Relaxed crystal structures

CsTcO4 (I41/a), relaxed in r2SCANh:
{"group": "I4_1/a", "origin": 2, "cell": {"a": 5.99, "c": 14.176}, "sites": [["Cs", "4a", 0, 0.25, 0.125], ["Tc", "4b", 0, 0.25, 0.625], ["O", "16f", 0.0805, 0.031, 0.6939]]}

CsReO4 (I41/a), relaxed in r2SCANh:
{"group": "I4_1/a", "origin": 2, "cell": {"a": 6.119, "c": 13.683}, "sites": [["Cs", "4a", 0, 0.25, 0.125], ["Re", "4b", 0, 0.25, 0.625], ["O", "16f", 0.1049, 0.0446, 0.6972]]}

Cs2HfO3 (Cmcm), relaxed in r2SCANh:
{"group": "Cmcm", "cell": {"a": 11.314, "b": 7.724, "c": 5.885}, "sites": [["Cs", "8g", 0.1628, 0.6455, 0.25], ["Hf", "4c", 0, 0.0818, 0.25], ["O", "4c", 0, 0.3284, 0.25], ["O", "8e", 0.1168, 0, 0]]}

Cs4Hf5O12 (P-3m1), relaxed in r2SCANh:
{"group": "P-3m1", "cell": {"a": 5.942, "c": 10.501}, "sites": [["Cs", "2d", "1/3", "2/3", 0.1288], ["Cs", "2c", 0, 0, 0.3363], ["Hf", "1a", 0, 0, 0], ["Hf", "2d", "2/3", "1/3", 0.2122], ["Hf", "2d", "2/3", "1/3", 0.5198], ["O", "6i", 0.8332, 0.1668, 0.1186], ["O", "6i", 0.5119, 0.4881, 0.3804]]}

CsLu3O5 (Pnma), relaxed in r2SCANh:
{"group": "Pnma", "cell": {"a": 17.513, "b": 3.38, "c": 10.214}, "sites": [["Cs", "4c", 0.1016, 0.25, 0.1323], ["Lu", "4c", 0.0471, 0.75, 0.617], ["Lu", "4c", 0.1914, 0.25, 0.4581], ["Lu", "4c", 0.1781, 0.25, 0.7919], ["O", "4c", 0.066, 0.25, 0.469], ["O", "4c", 0.0536, 0.25, 0.7509], ["O", "4c", 0.1975, 0.75, 0.3263], ["O", "4c", 0.1784, 0.75, 0.6232], ["O", "4c", 0.183, 0.75, 0.9242]]}

CsLu3O5 (Pnma), relaxed in r2SCANh:
{"group": "Pnma", "cell": {"a": 10.352, "b": 3.396, "c": 16.909}, "sites": [["Cs", "4c", 0.5368, 0.25, 0.1227], ["Lu", "4c", 0.0967, 0.25, 0.8374], ["Lu", "4c", 0.1484, 0.75, 0.0119], ["Lu", "4c", 0.1937, 0.25, 0.1835], ["O", "4c", 0.0246, 0.25, 0.08], ["O", "4c", 0.0788, 0.75, 0.2285], ["O", "4c", 0.2157, 0.25, 0.946], ["O", "4c", 0.2731, 0.75, 0.1114], ["O", "4c", 0.3216, 0.25, 0.2818]]}

CsLu3O5 (Cmcm), relaxed in r2SCANh:
{"group": "Cmcm", "cell": {"a": 3.308, "b": 11.306, "c": 14.984}, "sites": [["Cs", "4c", 0, 0.5023, 0.25], ["Lu", "4a", 0, 0, 0], ["Lu", "8f", 0, 0.253, 0.1151], ["O", "4c", 0, 0.2165, 0.25], ["O", "8f", 0, 0.379, 0.557], ["O", "8f", 0, 0.1273, 0.6087]]}

CsLu3O5 (C2/m), relaxed in r2SCANh:
{"group": "C2/m", "cell": {"a": 17.183, "b": 3.338, "c": 11.028, "beta": 107.4}, "sites": [["Cs", "4i", 0.3724, 0.5, 0.6406], ["Lu", "4i", 0.0794, 0.5, 0.9562], ["Lu", "4i", 0.2496, 0, 0.1419], ["Lu", "4i", 0.4173, 0.5, 0.3253], ["O", "2a", 0, 0, 0], ["O", "2c", 0, 0, 0.5], ["O", "4i", 0.3315, 0.5, 0.0777], ["O", "4i", 0.4708, 0, 0.2414], ["O", "4i", 0.1733, 0.5, 0.1445], ["O", "4i", 0.3305, 0, 0.3262]]}

Cs2Hf4O9 (C2/m), relaxed in r2SCANh:
{"group": "C2/m", "cell": {"a": 16.594, "b": 4.123, "c": 6.864, "beta": 105.69}, "sites": [["Cs", "4i", 0.0441, 0, 0.2367], ["Hf", "4i", 0.2151, 0.5, 0.1708], ["Hf", "4i", 0.1253, 0.5, 0.662], ["O", "2d", 0, 0.5, 0.5], ["O", "4i", 0.2426, 0, 0.1459], ["O", "4i", 0.1509, 0, 0.6853], ["O", "4i", 0.109, 0.5, 0.9473], ["O", "4i", 0.1684, 0.5, 0.4012]]}

Cs2Hf5O11 (C2/m), relaxed in r2SCANh:
{"group": "C2/m", "cell": {"a": 18.725, "b": 4.071, "c": 6.983, "beta": 93.55}, "sites": [["Cs", "4i", 0.0724, 0, 0.14], ["Hf", "2d", 0, 0.5, 0.5], ["Hf", "4i", 0.1488, 0.5, 0.7615], ["Hf", "4i", 0.2152, 0.5, 0.3164], ["O", "2c", 0, 0, 0.5], ["O", "4i", 0.1765, 0, 0.7494], ["O", "4i", 0.241, 0, 0.3626], ["O", "4i", 0.0456, 0.5, 0.7801], ["O", "4i", 0.1192, 0.5, 0.4532], ["O", "4i", 0.1769, 0.5, 0.0521]]}

Cs2Hf6O13 (C2/m), relaxed in r2SCANh:
{"group": "C2/m", "cell": {"a": 17.367, "b": 4.018, "c": 9.701, "beta": 99.97}, "sites": [["Cs", "4i", 0.4567, 0, 0.2603], ["Hf", "4i", 0.1125, 0, 0.0913], ["Hf", "4i", 0.1749, 0, 0.4342], ["Hf", "4i", 0.2351, 0, 0.7821], ["O", "2a", 0, 0, 0], ["O", "4i", 0.2349, 0, 0.2405], ["O", "4i", 0.083, 0, 0.2896], ["O", "4i", 0.2932, 0, 0.5733], ["O", "4i", 0.1441, 0, 0.6194], ["O", "4i", 0.3561, 0, 0.8852], ["O", "4i", 0.1685, 0, 0.9211]]}

Cs2Hf4O9 (C2/m), relaxed in r2SCANh:
{"group": "C2/m", "cell": {"a": 21.143, "b": 3.989, "c": 12.831, "beta": 107.23}, "sites": [["Cs", "4i", 0.0822, 0.5, 0.0816], ["Cs", "4i", 0.0159, 0.5, 0.3294], ["Hf", "4i", 0.1272, 0, 0.8579], ["Hf", "4i", 0.1661, 0, 0.6239], ["Hf", "4i", 0.2059, 0, 0.3953], ["Hf", "4i", 0.2462, 0, 0.1624], ["O", "4i", 0.0423, 0, 0.8757], ["O", "4i", 0.2298, 0, 0.7964], ["O", "4i", 0.0928, 0, 0.6821], ["O", "4i", 0.2656, 0, 0.576], ["O", "4i", 0.1312, 0, 0.4597], ["O", "4i", 0.3029, 0, 0.3589], ["O", "4i", 0.1715, 0, 0.2378], ["O", "4i", 0.3433, 0, 0.1484], ["O", "4i", 0.1854, 0, 0.0191]]}

Cs2Hf4O9 (P21/m), relaxed in r2SCANh:
{"group": "P2_1/m", "cell": {"a": 10.806, "b": 3.999, "c": 12.904, "beta": 106.21}, "sites": [["Cs", "2e", 0.1627, 0.75, 0.0767], ["Cs", "2e", 0.0072, 0.25, 0.3083], ["Hf", "2e", 0.269, 0.25, 0.8631], ["Hf", "2e", 0.3395, 0.25, 0.6272], ["Hf", "2e", 0.4125, 0.25, 0.3974], ["Hf", "2e", 0.4873, 0.25, 0.165], ["O", "2e", 0.1017, 0.25, 0.8812], ["O", "2e", 0.4645, 0.25, 0.7976], ["O", "2e", 0.1984, 0.25, 0.6895], ["O", "2e", 0.5312, 0.25, 0.5753], ["O", "2e", 0.2701, 0.25, 0.4662], ["O", "2e", 0.5993, 0.25, 0.3553], ["O", "2e", 0.3413, 0.25, 0.2415], ["O", "2e", 0.6752, 0.25, 0.1443], ["O", "2e", 0.3718, 0.25, 0.0233]]}
